Relaxed surfaces of TiAl2Os3 (P-3m1)

Miller indices refer to the conventional cell with roughly a = 4.3 Å, c = 5.2 Å. A slab's termination, or an adsorbate's site, needn't be the most stable one. Unless it was free, the lattice is the bulk crystal's, which may come from another functional.

A (11-20) slab (8 Al, 12 Os and 4 Ti atoms), relaxed in r2SCAN:
24
Lattice="5.224 0 0 0 7.4272 0 0 0 21.1321" pbc="T T F"
Al 3.499 2.469 7.318
Al 1.726 4.958 7.318
Ti 0 0 7.395
Os 0.882 2.5 7.378
Os 4.342 4.927 7.378
Os 2.612 0 7.467
Os 4.315 1.22 9.493
Al 1.712 1.273 9.502
Ti 0 3.714 9.476
Os 2.612 3.714 9.534
Os 0.909 6.207 9.493
Al 3.513 6.154 9.502
Os 2.612 0 11.598
Al 3.513 2.44 11.63
Os 0.909 2.494 11.639
Os 4.315 4.934 11.639
Al 1.712 4.987 11.63
Ti 0 0 11.656
Ti 0 3.714 13.737
Os 2.612 3.714 13.665
Al 1.726 1.244 13.814
Os 4.342 1.213 13.755
Os 0.882 6.214 13.755
Al 3.499 6.183 13.814

A (11-20) slab with F added as an adsorbate (16 Al, 1 F, 24 Os and 8 Ti atoms), relaxed in r2SCAN with the first 24 atoms held:
49
Lattice="5.224 7.4272 0 -5.224 7.4272 0 0 0 21.1321" pbc="T T F"
Ti 0 0 6.145
Al -1.726 2.469 6.068
Os 0.882 2.5 6.128
Os -0.882 4.927 6.128
Al 1.726 4.958 6.068
Ti 0 7.427 6.145
Al -1.726 9.896 6.068
Os 0.882 9.928 6.128
Os -0.882 12.354 6.128
Al 1.726 12.385 6.068
Os -2.612 7.427 6.217
Os 2.612 7.427 6.217
Ti 0 3.714 8.226
Os -4.315 6.207 8.243
Os 0.909 6.207 8.243
Os -0.909 8.647 8.243
Os 4.315 8.647 8.243
Ti 0 11.141 8.226
Os -2.612 3.714 8.284
Os 2.612 3.714 8.284
Al -1.712 6.154 8.252
Al 3.513 6.154 8.252
Al -3.513 8.701 8.252
Al 1.712 8.701 8.252
Os 2.614 7.42 10.346
Al -1.71 2.44 10.372
Os 0.907 2.492 10.382
Os -0.894 4.93 10.386
Al -3.502 4.993 10.387
Al 1.722 4.982 10.385
Os -2.606 7.438 10.354
Ti 0.006 7.423 10.394
Al -1.706 9.889 10.364
Os 0.909 9.933 10.432
Os -0.9 12.364 10.384
Ti 0.003 14.848 10.41
Os -2.541 3.736 12.401
Os -2.594 11.12 12.42
Ti -0.017 3.706 12.475
Os -4.349 6.206 12.497
Os 0.9 6.219 12.495
Os -0.99 8.611 12.45
Os 4.291 8.637 12.492
Al -1.727 6.167 12.559
Al 3.506 6.163 12.577
Al -3.567 8.675 12.575
Al 1.68 8.662 12.578
Ti -0.037 11.166 12.575
F 1.171 10.109 13.88

A (11-20) slab with F added as an adsorbate (16 Al, 1 F, 24 Os and 8 Ti atoms), relaxed in r2SCAN with the first 24 atoms held:
49
Lattice="5.224 7.4272 0 -5.224 7.4272 0 0 0 21.1321" pbc="T T F"
Ti 0 0 6.145
Al -1.726 2.469 6.068
Os 0.882 2.5 6.128
Os -0.882 4.927 6.128
Al 1.726 4.958 6.068
Ti 0 7.427 6.145
Al -1.726 9.896 6.068
Os 0.882 9.928 6.128
Os -0.882 12.354 6.128
Al 1.726 12.385 6.068
Os -2.612 7.427 6.217
Os 2.612 7.427 6.217
Ti 0 3.714 8.226
Os -4.315 6.207 8.243
Os 0.909 6.207 8.243
Os -0.909 8.647 8.243
Os 4.315 8.647 8.243
Ti 0 11.141 8.226
Os -2.612 3.714 8.284
Os 2.612 3.714 8.284
Al -1.712 6.154 8.252
Al 3.513 6.154 8.252
Al -3.513 8.701 8.252
Al 1.712 8.701 8.252
Os -2.621 7.428 10.335
Os 2.608 7.423 10.343
Al -1.723 2.448 10.383
Os 0.898 2.496 10.386
Os -0.901 4.92 10.415
Al 1.711 4.973 10.384
Ti -0.004 7.424 10.397
Ti 5.215 7.431 10.41
Al -1.717 9.87 10.368
Os 0.897 9.925 10.384
Os -0.904 12.362 10.384
Al 1.722 12.399 10.404
Os -2.589 11.115 12.417
Os 2.612 11.069 12.447
Os -4.343 6.218 12.506
Al -1.748 6.23 12.507
Os 0.888 6.21 12.487
Os 4.299 8.601 12.46
Al -3.528 8.672 12.542
Os -0.917 8.675 12.492
Al 1.681 8.659 12.549
Ti 0.085 11.161 12.484
Ti 0.089 3.754 12.617
Al 3.498 6.157 12.561
F -1.107 3.781 14.121

A (10-12) slab (8 Al, 12 Os and 4 Ti atoms), relaxed in r2SCAN:
24
Lattice="4.2881 0 0 0 9.0804 0 0 0 21.1734" pbc="T T F"
Al 0 9.039 7.345
Os 2.144 1.403 7.419
Ti 0 3.006 7.409
Al 0 6.02 7.367
Os 2.144 7.508 7.405
Os 2.144 4.608 7.485
Os 0 1.511 9.536
Al 2.144 2.991 9.486
Os 0 4.482 9.543
Os 0 7.517 9.512
Ti 2.144 9.035 9.488
Al 2.144 6.034 9.567
Os 2.144 1.497 11.631
Os 2.144 4.468 11.638
Al 0 9.025 11.606
Al 0 2.988 11.687
Ti 0 6.024 11.685
Os 2.144 7.543 11.661
Os 0 1.371 13.688
Ti 2.144 2.973 13.765
Os 0 4.576 13.754
Al 2.144 6.02 13.828
Os 0 7.552 13.769
Al 2.144 9.039 13.807

A (10-12) slab with F added as an adsorbate (16 Al, 1 F, 24 Os and 8 Ti atoms), relaxed in r2SCAN with the first 24 atoms held:
49
Lattice="8.5762 0 0 0 9.0804 0 0 0 21.1734" pbc="T T F"
Al 0 6.02 6.117
Al 4.288 6.02 6.117
Al 0 9.039 6.095
Al 4.288 9.039 6.095
Os 2.144 1.403 6.169
Os 6.432 1.403 6.169
Ti 0 3.006 6.159
Ti 4.288 3.006 6.159
Os 2.144 4.608 6.235
Os 6.432 4.608 6.235
Os 2.144 7.508 6.155
Os 6.432 7.508 6.155
Al 2.144 2.991 8.236
Al 6.432 2.991 8.236
Ti 2.144 9.035 8.238
Ti 6.432 9.035 8.238
Os 0 1.511 8.286
Os 4.288 1.511 8.286
Os 0 4.482 8.293
Os 4.288 4.482 8.293
Al 2.144 6.034 8.317
Al 6.432 6.034 8.317
Os 0 7.517 8.262
Os 4.288 7.517 8.262
Os 2.142 1.503 10.374
Os 6.431 1.492 10.372
Al 4.29 2.985 10.428
Al 8.572 2.984 10.427
Os 2.143 4.459 10.424
Os 6.428 4.478 10.386
Ti 4.292 6.029 10.439
Ti 8.57 6.029 10.431
Os 2.143 7.549 10.404
Os 6.43 7.546 10.406
Al 0.003 9.027 10.362
Al 4.283 9.03 10.357
Os 0.006 1.393 12.442
Os 4.278 1.384 12.438
Ti 6.413 2.974 12.504
Os 4.356 4.527 12.484
Os 8.486 4.539 12.482
Os 0.006 7.547 12.511
Os 4.271 7.571 12.502
Al 6.435 9.036 12.545
Ti 2.122 2.915 12.571
Al 2.136 6.049 12.555
Al 6.411 6.044 12.567
Al 2.132 9.048 12.555
F 2.441 4.592 13.837

A (10-12) slab with F added as an adsorbate (16 Al, 1 F, 24 Os and 8 Ti atoms), relaxed in r2SCAN with the first 24 atoms held:
49
Lattice="8.5762 0 0 0 9.0804 0 0 0 21.1734" pbc="T T F"
Al 0 6.02 6.117
Al 4.288 6.02 6.117
Al 0 9.039 6.095
Al 4.288 9.039 6.095
Os 2.144 1.403 6.169
Os 6.432 1.403 6.169
Ti 0 3.006 6.159
Ti 4.288 3.006 6.159
Os 2.144 4.608 6.235
Os 6.432 4.608 6.235
Os 2.144 7.508 6.155
Os 6.432 7.508 6.155
Al 2.144 2.991 8.236
Al 6.432 2.991 8.236
Ti 2.144 9.035 8.238
Ti 6.432 9.035 8.238
Os 0 1.511 8.286
Os 4.288 1.511 8.286
Os 0 4.482 8.293
Os 4.288 4.482 8.293
Al 2.144 6.034 8.317
Al 6.432 6.034 8.317
Os 0 7.517 8.262
Os 4.288 7.517 8.262
Al 4.292 9.029 10.345
Al 8.572 9.029 10.345
Os 2.144 1.493 10.386
Os 6.432 1.506 10.379
Al 0.008 2.986 10.432
Al 4.28 2.986 10.432
Os 2.144 4.475 10.391
Os 6.432 4.461 10.381
Ti 4.29 6.019 10.43
Ti 8.575 6.019 10.43
Os 6.432 7.536 10.42
Os 2.144 7.543 10.467
Os 0.032 1.371 12.434
Os 4.256 1.371 12.434
Al 6.432 0.009 12.521
Ti 2.144 2.971 12.524
Ti 6.432 2.971 12.495
Os 0.02 4.563 12.503
Os 4.268 4.563 12.503
Os 4.381 7.547 12.475
Os 8.484 7.547 12.475
Al 2.144 6.032 12.642
Al 6.432 5.965 12.564
Al 2.144 9.012 12.654
F 2.142 7.543 13.93

A (10-12) slab (16 Al, 24 Os and 8 Ti atoms), relaxed in r2SCAN with the first 24 atoms held:
48
Lattice="8.5762 0 0 0 9.0804 0 0 0 21.1734" pbc="T T F"
Al 0 6.02 6.117
Al 4.288 6.02 6.117
Al 0 9.039 6.095
Al 4.288 9.039 6.095
Os 2.144 1.403 6.169
Os 6.432 1.403 6.169
Ti 0 3.006 6.159
Ti 4.288 3.006 6.159
Os 2.144 4.608 6.235
Os 6.432 4.608 6.235
Os 2.144 7.508 6.155
Os 6.432 7.508 6.155
Al 2.144 2.991 8.236
Al 6.432 2.991 8.236
Ti 2.144 9.035 8.238
Ti 6.432 9.035 8.238
Os 0 1.511 8.286
Os 4.288 1.511 8.286
Os 0 4.482 8.293
Os 4.288 4.482 8.293
Al 2.144 6.034 8.317
Al 6.432 6.034 8.317
Os 0 7.517 8.262
Os 4.288 7.517 8.262
Os 2.144 1.5 10.383
Os 6.432 1.5 10.383
Al 0 2.988 10.44
Al 4.288 2.988 10.44
Os 2.144 4.47 10.385
Os 6.432 4.469 10.385
Ti 0 6.024 10.438
Ti 4.288 6.024 10.44
Os 2.144 7.541 10.413
Os 6.432 7.541 10.413
Al 0 9.027 10.356
Al 4.289 9.027 10.352
Os 0.001 1.372 12.442
Os 4.289 1.364 12.44
Ti 2.145 2.978 12.515
Ti 6.433 2.978 12.515
Os 0.001 4.575 12.507
Os 4.289 4.569 12.508
Os 0.001 7.553 12.514
Os 4.289 7.565 12.513
Al 2.148 6.013 12.58
Al 6.429 6.013 12.581
Al 2.14 9.042 12.554
Al 6.438 9.042 12.553
